Relaxed crystal structures

KHgSbSe3 (P21/c), relaxed in r2SCAN+rVV10:
{"group": "P2_1/c", "cell": {"a": 7.495, "b": 11.247, "c": 8.795, "beta": 106.97}, "sites": [["K", "4e", 0.4938, 0.259, 0.1226], ["Hg", "4e", 0.9121, 0.2507, 0.9795], ["Sb", "4e", 0.933, -0.0019, 0.2321], ["Se", "4e", 0.7154, 0.0536, 0.9517], ["Se", "4e", 0.7121, 0.0523, 0.4034], ["Se", "4e", 0.147, 0.2699, 0.2873]]}

KHgSbS3 (P21/c), relaxed in r2SCAN+rVV10:
{"group": "P2_1/c", "cell": {"a": 7.208, "b": 11.005, "c": 8.59, "beta": 107.4}, "sites": [["K", "4e", 0.4914, 0.2732, 0.1206], ["Hg", "4e", 0.9202, 0.2514, 0.9826], ["Sb", "4e", 0.9346, 1.0013, 0.2315], ["S", "4e", 0.7213, 0.0609, 0.9622], ["S", "4e", 0.7169, 0.0592, 0.3929], ["S", "4e", 0.1488, 0.2805, 0.2884]]}

CsHgSbSe3 (P21/c), relaxed in r2SCAN+rVV10:
{"group": "P2_1/c", "cell": {"a": 8.06, "b": 11.332, "c": 8.93, "beta": 106.19}, "sites": [["Cs", "4e", 0.488, 0.2644, 0.1198], ["Hg", "4e", 0.9095, 0.2476, 0.9765], ["Sb", "4e", 0.9419, 0.9986, 0.2351], ["Se", "4e", 0.7378, 0.0473, 0.9598], ["Se", "4e", 0.7384, 0.0513, 0.4078], ["Se", "4e", 0.1217, 0.2713, 0.2793]]}

CsCdSbSe3 (P21/c), relaxed in r2SCAN+rVV10:
{"group": "P2_1/c", "cell": {"a": 8.168, "b": 11.278, "c": 8.873, "beta": 105.81}, "sites": [["Cs", "4e", 0.4862, 0.2642, 0.1196], ["Cd", "4e", 0.9227, 0.2483, 0.98], ["Sb", "4e", 0.9403, 1.0007, 0.2345], ["Se", "4e", 0.742, 0.0517, 0.9587], ["Se", "4e", 0.7416, 0.0552, 0.4105], ["Se", "4e", 0.1219, 0.2708, 0.2796]]}

Na3MgSbSe (P4/nmm), relaxed in r2SCAN+rVV10:
{"group": "P4/nmm", "origin": 2, "cell": {"a": 4.814, "c": 13.955}, "sites": [["Mg", "2a", 0.75, 0.25, 0], ["Na", "2b", 0.75, 0.25, 0.5], ["Na", "4f", 0.75, 0.25, 0.2588], ["Sb", "2c", 0.25, 0.25, 0.1145], ["Se", "2c", 0.25, 0.25, 0.6203]]}

Na3MgSbS (P4/nmm), relaxed in r2SCAN+rVV10:
{"group": "P4/nmm", "origin": 2, "cell": {"a": 4.731, "c": 13.694}, "sites": [["Mg", "2a", 0.75, 0.25, 0], ["Na", "2b", 0.75, 0.25, 0.5], ["Na", "4f", 0.75, 0.25, 0.2666], ["Sb", "2c", 0.25, 0.25, 0.1188], ["S", "2c", 0.25, 0.25, 0.6161]]}

Na3MgSbTe (P4/nmm), relaxed in r2SCAN+rVV10:
{"group": "P4/nmm", "origin": 2, "cell": {"a": 4.951, "c": 14.538}, "sites": [["Mg", "2a", 0.75, 0.25, 0], ["Na", "2b", 0.75, 0.25, 0.5], ["Na", "4f", 0.75, 0.25, 0.2445], ["Sb", "2c", 0.25, 0.25, 0.1069], ["Te", "2c", 0.25, 0.25, 0.6278]]}

KHgSbS3 (C2/c), relaxed in r2SCAN+rVV10:
{"group": "C2/c", "cell": {"a": 9.018, "b": 8.582, "c": 16.94, "beta": 104.74}, "sites": [["K", "8f", 0.821, 0.9323, 0.4203], ["Hg", "4e", 0, 0.1805, 0.25], ["Hg", "4e", 0, 0.6975, 0.25], ["Sb", "8f", 0.3304, 0.9177, 0.4057], ["S", "8f", 0.0287, 0.2256, 0.3972], ["S", "8f", 0.6093, 0.2441, 0.3971], ["S", "8f", 0.2641, 0.9976, 0.266]]}
